Relaxed structures: I4/mmm In(101) on C2/m TaAs2(10-1)

6 cells of In(101) on 2 of TaAs2(10-1), with [11-1] along [010]; the film is strained by +2.6% and +1.0% in the plane and −3.0% along its normal. The learned potential PET-MAD placed the film on the substrate, for up to three pairs of terminations. DFT then relaxed up to 6 Å on each side of the interface, with the rest of the substrate held and the rest of the film rigid, and the same atoms of each slab alone.

The interface (As32In30Ta16), relaxed in r2SCAN+rVV10:
78
Lattice="3.4061 0 0 0 17.3987 0 0 0 40.32" pbc="T T F"
As 3.405 8.261 7.156
As 3.405 16.96 7.156
As 3.402 3.187 7.626
As 3.402 11.886 7.626
Ta 1.696 1.33 8.328
Ta 1.696 10.029 8.328
Ta 1.7 7.108 8.872
Ta 1.7 15.807 8.872
As 0.001 5.057 9.194
As 0.001 13.756 9.194
As 3.402 0.095 10.059
As 3.402 8.794 10.059
As 1.702 2.545 10.687
As 1.702 11.244 10.687
As 1.7 6.249 11.355
As 1.7 14.949 11.355
Ta 3.404 4.282 11.845
Ta 3.404 12.982 11.845
Ta 0 1.329 12.431
Ta 0 10.028 12.431
As 1.703 8.058 12.964
As 1.703 16.757 12.964
As 1.703 3.064 13.61
As 1.703 11.764 13.61
As 0 5.495 14.32
As 0 14.194 14.32
As 0 0.502 14.966
As 0 9.201 14.966
Ta 1.703 7.231 15.499
Ta 1.703 15.93 15.499
Ta 1.702 4.278 16.06
Ta 1.704 12.977 16.06
As 3.402 2.313 16.58
As 0.003 11.013 16.58
As 0.001 6.012 17.236
As 3.404 14.71 17.236
As 1.71 8.439 17.926
As 1.695 17.137 17.926
As 1.696 3.452 18.625
As 1.709 12.152 18.625
Ta 3.395 1.456 19.076
Ta 0.01 10.157 19.077
Ta 0.013 7.23 19.661
Ta 3.393 15.926 19.661
As 1.718 5.33 20.253
As 1.689 14.028 20.252
As 1.688 0.279 20.825
As 1.717 8.982 20.824
In 3.335 3.159 21.559
In 0.059 11.853 21.569
In 0.084 6.372 22.541
In 3.334 15.062 22.54
In 1.597 1.243 23.433
In 1.809 9.888 23.448
In 1.869 5.58 25.001
In 1.563 14.313 25.005
In 3.324 11.761 25.323
In 0.13 3.035 25.396
In 0.376 8.213 25.398
In 3.026 16.945 25.351
In 2.46 1.906 27.956
In 0.757 4.806 27.956
In 2.46 7.706 27.956
In 0.757 10.605 27.956
In 2.46 13.505 27.956
In 0.757 16.405 27.956
In 0.778 0.946 30.507
In 2.481 3.846 30.507
In 0.778 6.746 30.507
In 2.481 9.646 30.507
In 0.778 12.546 30.507
In 2.481 15.445 30.507
In 2.501 0.001 33.157
In 0.798 2.901 33.157
In 2.501 5.801 33.157
In 0.798 8.7 33.157
In 2.501 11.6 33.157
In 0.798 14.5 33.157

The strained slab of I4/mmm In(101) alone (In30), relaxed in r2SCAN+rVV10:
30
Lattice="3.4061 0 0 0 17.3987 0 0 0 24" pbc="T T F"
In 0.739 1.033 6.805
In 2.442 3.933 6.805
In 0.739 6.833 6.805
In 2.443 9.732 6.805
In 0.739 12.632 6.805
In 2.443 15.532 6.805
In 2.457 0.08 9.453
In 0.754 2.98 9.453
In 2.457 5.88 9.453
In 0.754 8.78 9.453
In 2.457 11.679 9.453
In 0.754 14.579 9.453
In 2.473 2.03 11.994
In 0.77 4.93 11.994
In 2.473 7.83 11.994
In 0.77 10.729 11.994
In 2.473 13.629 11.994
In 0.77 16.529 11.994
In 0.791 1.07 14.545
In 2.494 3.97 14.545
In 0.791 6.87 14.545
In 2.494 9.77 14.545
In 0.791 12.669 14.545
In 2.494 15.569 14.545
In 2.514 0.125 17.195
In 0.81 3.025 17.195
In 2.514 5.925 17.195
In 0.81 8.824 17.195
In 2.514 11.724 17.195
In 0.81 14.624 17.195
